Relaxed surfaces of W6BaO12 (R-3)

Miller indices refer to the conventional cell with roughly a = 7.7 Å, c = 14.2 Å. A slab's termination, or an adsorbate's site, needn't be the most stable one. Unless it was free, the lattice is the bulk crystal's, which may come from another functional.

A (01-12) slab (2 Ba, 24 O and 12 W atoms), relaxed in RPBE:
38
Lattice="6.5807 0 0 0 7.8674 0 0 0 26.2748" pbc="T T F"
O 2.121 0.421 7.994
O 6.158 7.299 8.653
W 1.504 6.767 9.093
O 0.216 2.091 9.342
O 3.281 6.048 9.39
W 1.999 1.407 9.656
O 4.093 0.993 10.035
O 0.67 5.184 10.006
W 6.16 0.441 10.223
Ba 4.618 3.943 10.871
W 3.246 7.281 11.048
O 2.201 2.551 11.27
O 5.342 6.805 11.328
W 0.811 6.267 11.624
O 2.638 5.676 11.99
O 6.17 1.746 12.15
W 1.44 1.036 12.254
O 3.247 0.419 12.749
O 0.147 4.599 12.84
O 0.8 7.202 13.435
O 4.281 3.515 13.526
W 6.088 2.898 14.021
O 1.358 2.187 14.125
O 4.89 6.125 14.285
W 0.136 5.534 14.651
O 2.185 4.996 14.947
O 5.327 1.382 15.004
W 4.282 4.52 15.227
Ba 2.909 7.858 15.404
W 1.368 3.493 16.052
O 3.434 2.941 16.24
O 0.277 6.617 16.269
W 5.529 2.527 16.619
O 0.731 1.842 16.933
O 4.247 5.753 16.885
W 6.024 5.034 17.182
O 1.37 4.502 17.622
O 5.407 3.512 18.281

A (01-12) slab with H added as an adsorbate (2 Ba, 1 H, 24 O and 12 W atoms, net moment 0.9 μB), relaxed in RPBE with the first 26 atoms held:
39
Lattice="6.5807 0 0 0 7.8674 0 0 0 26.2748" pbc="T T F"
O 2.121 0.421 6.744
O 6.158 7.299 7.403
W 1.504 6.767 7.843
O 0.216 2.091 8.092
O 3.281 6.048 8.14
W 1.999 1.407 8.406
O 4.093 0.993 8.785
O 0.67 5.184 8.756
W 6.16 0.441 8.973
Ba 4.618 3.943 9.621
W 3.246 7.281 9.798
O 2.201 2.551 10.02
O 5.342 6.805 10.078
W 0.811 6.267 10.374
O 2.638 5.676 10.74
O 6.17 1.746 10.9
W 1.44 1.036 11.004
O 3.247 0.419 11.499
O 0.147 4.599 11.59
O 0.8 7.202 12.185
O 4.281 3.515 12.276
W 6.088 2.898 12.771
O 1.358 2.187 12.875
O 4.89 6.125 13.035
W 0.136 5.534 13.401
O 5.327 1.382 13.754
O 2.207 5.002 13.692
W 4.296 4.486 13.941
Ba 2.965 0.048 14.126
W 1.376 3.441 14.689
O 3.443 2.956 14.984
O 0.263 6.631 15.04
W 5.539 2.504 15.388
O 0.743 1.83 15.685
O 4.191 5.76 15.748
W 6.221 4.991 15.959
O 1.438 4.47 16.371
H 3.558 5.372 16.385
O 5.403 3.557 17.03

A (01-12) slab with H added as an adsorbate (2 Ba, 1 H, 24 O and 12 W atoms, net moment 1 μB), relaxed in RPBE with the first 26 atoms held:
39
Lattice="6.5807 0 0 0 7.8674 0 0 0 26.2748" pbc="T T F"
O 2.121 0.421 6.744
O 6.158 7.299 7.403
W 1.504 6.767 7.843
O 0.216 2.091 8.092
O 3.281 6.048 8.14
W 1.999 1.407 8.406
O 4.093 0.993 8.785
O 0.67 5.184 8.756
W 6.16 0.441 8.973
Ba 4.618 3.943 9.621
W 3.246 7.281 9.798
O 2.201 2.551 10.02
O 5.342 6.805 10.078
W 0.811 6.267 10.374
O 2.638 5.676 10.74
O 6.17 1.746 10.9
W 1.44 1.036 11.004
O 3.247 0.419 11.499
O 0.147 4.599 11.59
O 0.8 7.202 12.185
O 4.281 3.515 12.276
W 6.088 2.898 12.771
O 1.358 2.187 12.875
O 4.89 6.125 13.035
W 0.136 5.534 13.401
O 5.327 1.382 13.754
O 2.18 5.002 13.703
W 4.284 4.535 13.975
Ba 3.002 7.844 14.16
W 1.37 3.496 14.705
O 3.416 2.897 15
O 0.309 6.591 15.048
W 5.368 2.53 15.363
O 4.25 5.701 15.658
O 0.726 1.729 15.773
W 6.063 5.003 15.924
O 1.377 4.399 16.358
H 0.943 1.828 16.717
O 5.463 3.453 17.048

A (01-12) slab with H added as an adsorbate (2 Ba, 1 H, 24 O and 12 W atoms, net moment 1 μB), relaxed in RPBE with the first 26 atoms held:
39
Lattice="6.5807 0 0 0 7.8674 0 0 0 26.2748" pbc="T T F"
O 2.121 0.421 6.744
O 6.158 7.299 7.403
W 1.504 6.767 7.843
O 0.216 2.091 8.092
O 3.281 6.048 8.14
W 1.999 1.407 8.406
O 4.093 0.993 8.785
O 0.67 5.184 8.756
W 6.16 0.441 8.973
Ba 4.618 3.943 9.621
W 3.246 7.281 9.798
O 2.201 2.551 10.02
O 5.342 6.805 10.078
W 0.811 6.267 10.374
O 2.638 5.676 10.74
O 6.17 1.746 10.9
W 1.44 1.036 11.004
O 3.247 0.419 11.499
O 0.147 4.599 11.59
O 0.8 7.202 12.185
O 4.281 3.515 12.276
W 6.088 2.898 12.771
O 1.358 2.187 12.875
O 4.89 6.125 13.035
W 0.136 5.534 13.401
O 5.327 1.382 13.754
O 2.165 5 13.694
W 4.286 4.531 13.969
Ba 2.989 0.034 14.253
W 1.428 3.521 14.857
O 3.414 2.955 14.996
O 0.287 6.593 15.032
W 5.479 2.501 15.402
O 4.203 5.748 15.632
O 0.72 1.887 15.664
W 5.968 5.047 15.958
H 4.699 1.159 16.266
O 1.383 4.527 16.39
O 5.429 3.573 17.074

A (01-12) slab with H added as an adsorbate (2 Ba, 1 H, 24 O and 12 W atoms, net moment 1 μB), relaxed in RPBE with the first 26 atoms held:
39
Lattice="6.5807 0 0 0 7.8674 0 0 0 26.2748" pbc="T T F"
O 2.121 0.421 6.744
O 6.158 7.299 7.403
W 1.504 6.767 7.843
O 0.216 2.091 8.092
O 3.281 6.048 8.14
W 1.999 1.407 8.406
O 4.093 0.993 8.785
O 0.67 5.184 8.756
W 6.16 0.441 8.973
Ba 4.618 3.943 9.621
W 3.246 7.281 9.798
O 2.201 2.551 10.02
O 5.342 6.805 10.078
W 0.811 6.267 10.374
O 2.638 5.676 10.74
O 6.17 1.746 10.9
W 1.44 1.036 11.004
O 3.247 0.419 11.499
O 0.147 4.599 11.59
O 0.8 7.202 12.185
O 4.281 3.515 12.276
W 6.088 2.898 12.771
O 1.358 2.187 12.875
O 4.89 6.125 13.035
W 0.136 5.534 13.401
O 5.327 1.382 13.754
O 2.199 4.999 13.676
W 4.26 4.521 13.939
Ba 2.862 0.021 14.191
W 1.381 3.512 14.821
O 3.446 2.962 14.98
O 0.327 6.646 14.963
W 5.583 2.507 15.379
O 4.275 5.721 15.645
O 0.763 1.827 15.682
W 6.031 5.112 16.026
O 1.431 4.496 16.363
O 5.391 3.523 17.006
H 6.429 6.134 17.398
